Relaxed surfaces of GeAs2Cd5S4 (P-4m2)

Miller indices refer to the conventional cell with roughly a = 4.1 Å, c = 17.9 Å. A slab's termination, or an adsorbate's site, needn't be the most stable one. Unless it was free, the lattice is the bulk crystal's, which may come from another functional.

A (116) slab (10 As, 25 Cd, 5 Ge and 20 S atoms), relaxed in r2SCAN:
60
Lattice="5.8093 0 0 0 25.1052 0 0 0 22.8708" pbc="T T F"
S 1.444 12.715 7
S 1.358 16.968 6.986
As 1.666 25.067 7.002
S 1.534 8.493 7.08
S 1.651 4.262 7.199
As 1.014 21.381 7.32
Cd 2.522 14.861 7.541
Cd 2.629 10.635 7.61
Cd 2.316 19.163 7.64
Cd 2.854 2.146 7.739
Cd 2.725 6.424 7.7
Ge 2.564 23.153 7.962
Cd 0.092 12.739 9.137
Cd 5.769 16.982 9.089
Cd 0.209 8.547 9.235
S 4.408 14.828 9.192
Cd 0.279 0.145 9.293
Cd 0.285 4.353 9.312
S 4.51 10.621 9.256
S 4.601 6.434 9.358
As 4.243 19.106 9.401
S 4.653 2.251 9.48
Ge 5.716 21.078 9.517
As 4.419 23.169 9.495
Cd 2.881 14.874 11.247
S 1.515 12.738 11.293
As 1.379 17.055 11.342
Cd 3.132 6.503 11.435
S 1.653 8.592 11.375
Cd 3.089 10.707 11.369
Ge 2.832 19.056 11.435
Cd 3.089 2.3 11.502
S 1.653 4.415 11.496
As 1.379 21.058 11.528
S 1.515 0.269 11.577
Cd 2.881 23.238 11.623
S 4.653 10.756 13.39
As 4.419 14.944 13.375
Ge 5.716 17.034 13.354
S 4.601 6.573 13.513
As 4.243 19.006 13.469
S 4.51 2.386 13.615
Cd 0.209 4.46 13.636
Cd 0.285 8.654 13.558
Cd 0.279 12.862 13.578
Cd 0.092 0.268 13.734
S 4.408 23.284 13.679
Cd 5.769 21.13 13.781
Ge 2.564 14.959 14.909
Cd 2.854 10.861 15.132
Cd 2.725 6.583 15.171
Cd 2.316 18.949 15.231
Cd 2.629 2.372 15.261
Cd 2.522 23.251 15.329
As 1.014 16.731 15.55
S 1.651 8.745 15.672
S 1.534 4.514 15.791
S 1.444 0.292 15.871
As 1.666 13.045 15.868
S 1.358 21.144 15.885

A (100) slab (6 As, 15 Cd, 3 Ge and 12 S atoms), relaxed in r2SCAN with the first 12 atoms held:
36
Lattice="4.1078 0 0 0 18.0704 0 0 0 24.6495" pbc="T T F"
Ge 0 0 11.298
As 2.054 1.414 11.298
Cd 0 6.045 11.298
S 2.054 7.54 11.298
Cd 0 12.025 11.298
S 2.054 13.525 11.298
Cd 2.054 3.035 13.352
S 0 4.546 13.352
Cd 2.054 9.035 13.352
S 0 10.53 13.352
Cd 2.054 15.036 13.352
As 0 16.657 13.352
As 2.054 1.32 6.809
S 2.054 7.599 7.048
S 2.054 13.637 7.06
Cd 0 12.417 7.65
Ge 0 0.289 7.671
Cd 0 6.396 7.662
Cd 2.054 2.885 9.101
S 0 4.45 9.216
Cd 2.054 8.991 9.157
S 0 10.505 9.243
Cd 2.054 15.007 9.178
As 0 16.644 9.329
S 2.054 13.42 15.333
As 2.054 1.427 15.438
S 2.054 7.479 15.378
Ge 0 18.056 15.412
Cd 0 5.956 15.528
Cd 0 11.939 15.528
Cd 2.054 15.419 16.829
Cd 2.054 9.347 17.025
Cd 2.054 3.34 17.192
As 0 16.875 17.493
S 0 10.556 17.63
S 0 4.633 17.667

A (001) slab (4 As, 10 Cd, 2 Ge and 8 S atoms), relaxed in r2SCAN with the first 14 atoms held:
24
Lattice="5.8093 0 0 0 5.8093 0 0 0 32.4504" pbc="T T F"
S 1.452 1.452 11.695
S 4.357 4.357 11.695
Cd 2.905 0 13.19
Cd 0 2.905 13.19
S 4.357 1.452 14.686
S 1.452 4.357 14.686
Cd 0 0 16.18
Cd 2.905 2.905 16.18
S 1.452 1.452 17.68
S 4.357 4.357 17.68
Cd 2.905 0 19.191
Cd 0 2.905 19.191
As 4.357 1.452 20.812
As 1.452 4.357 20.812
Cd 2.905 0 8.384
S 4.542 1.638 8.656
S 1.267 4.172 8.656
Cd 0 0 10.187
Cd 2.905 2.905 10.187
Ge 0 0 22.243
Ge 2.905 2.905 22.243
As 1.724 1.181 23.71
As 4.086 4.628 23.71
Cd 0 2.905 24.229

A (201) slab (12 As, 30 Cd, 6 Ge and 24 S atoms), relaxed in r2SCAN with the first 26 atoms held:
72
Lattice="4.1078 0 0 0 36.3736 0 0 0 26.4415" pbc="T T F"
As 2.054 18.896 11.088
Cd 2.054 2.32 11.272
S 0 3.821 11.442
Cd 0 23.498 11.611
S 2.054 24.983 11.78
Cd 2.054 8.282 11.949
S 0 9.767 12.118
Cd 0 29.439 12.287
S 2.054 30.929 12.456
Cd 2.054 14.244 12.627
As 0 15.854 12.81
Ge 0 35.446 12.97
As 2.054 0.477 13.129
Cd 2.054 20.274 13.312
S 0 21.775 13.483
Cd 0 5.079 13.652
S 2.054 6.564 13.821
Cd 2.054 26.236 13.99
S 0 27.722 14.159
Cd 0 11.02 14.328
S 2.054 12.511 14.497
Cd 2.054 32.198 14.668
As 0 33.809 14.851
Ge 0 17.027 15.01
As 2.054 18.432 15.17
Cd 2.054 1.856 15.353
S 0 4.339 7.203
S 2.054 25.683 7.523
Cd 2.054 3.015 7.622
S 0 10.29 7.869
Cd 0 24.453 7.959
Cd 2.054 9.018 8.332
S 2.054 31.555 8.282
As 0 16.535 8.692
Cd 0 30.297 8.717
Ge 0 35.782 8.848
As 2.054 0.823 9.041
Cd 2.054 15.021 9.213
S 0 22.298 9.245
Cd 0 5.481 9.437
Cd 2.054 20.871 9.5
S 2.054 6.973 9.753
Cd 2.054 26.718 9.858
Cd 0 11.411 10.123
S 0 28.185 10.065
S 2.054 12.87 10.468
Cd 2.054 32.686 10.564
As 0 34.311 10.805
Ge 0 17.438 10.895
S 0 3.368 15.51
S 2.054 24.415 15.803
Cd 0 22.864 15.867
Cd 2.054 7.76 16.109
S 0 9.281 16.191
Cd 0 28.886 16.49
S 2.054 30.383 16.474
Cd 2.054 13.729 16.776
As 0 15.367 16.779
Ge 0 35.14 16.967
Cd 0 5.055 17.343
As 2.054 0.146 17.378
Cd 2.054 19.829 17.463
Cd 2.054 26.101 17.637
S 0 21.231 17.74
Cd 0 10.983 18.003
S 2.054 6.185 18.079
Cd 2.054 32.283 18.102
S 0 27.232 18.382
Ge 0 16.926 18.595
S 2.054 12.136 18.723
As 0 33.692 18.921
As 2.054 17.853 19.554
